Relaxed surfaces of Cu3K3S7W2 (P21)

Miller indices refer to the conventional cell with roughly a = 22.3 Å, b = 5.5 Å, c = 6.3 Å, beta = 90.2°. A slab's termination, or an adsorbate's site, needn't be the most stable one. Unless it was free, the lattice is the bulk crystal's, which may come from another functional.

A (100) slab (6 Cu, 6 K, 14 S and 4 W atoms), relaxed in r2SCAN with the first 12 atoms held:
30
Lattice="5.4674 0 0 0 6.3674 0 0 0 35.361" pbc="T T F"
K 1.37 4.34 13.008
S 4.103 5.769 13.872
Cu 0.003 0.848 14.651
Cu 2.736 0.848 14.651
S 1.37 2.295 15.43
K 4.103 3.724 16.294
K 1.368 1.072 18.367
S 4.102 2.524 19.209
Cu 0.008 3.948 20.027
Cu 2.728 3.947 20.028
S 1.369 5.382 20.834
K 4.102 0.436 21.522
K 1.37 1.296 7.809
S 4.104 2.672 8.474
Cu 2.746 4.113 9.283
Cu 5.461 4.113 9.283
S 1.37 5.547 10.081
K 4.103 0.625 10.948
S 0.484 0.486 24.462
S 3.215 2.081 24.464
S 0.483 3.671 24.454
S 3.216 5.258 24.462
W 4.125 0.484 26.027
W 1.387 2.082 26.024
W 4.131 3.671 26.024
W 1.39 5.258 26.02
S 0.484 0.485 27.585
S 3.216 2.079 27.584
S 0.483 3.671 27.588
S 3.215 5.26 27.585
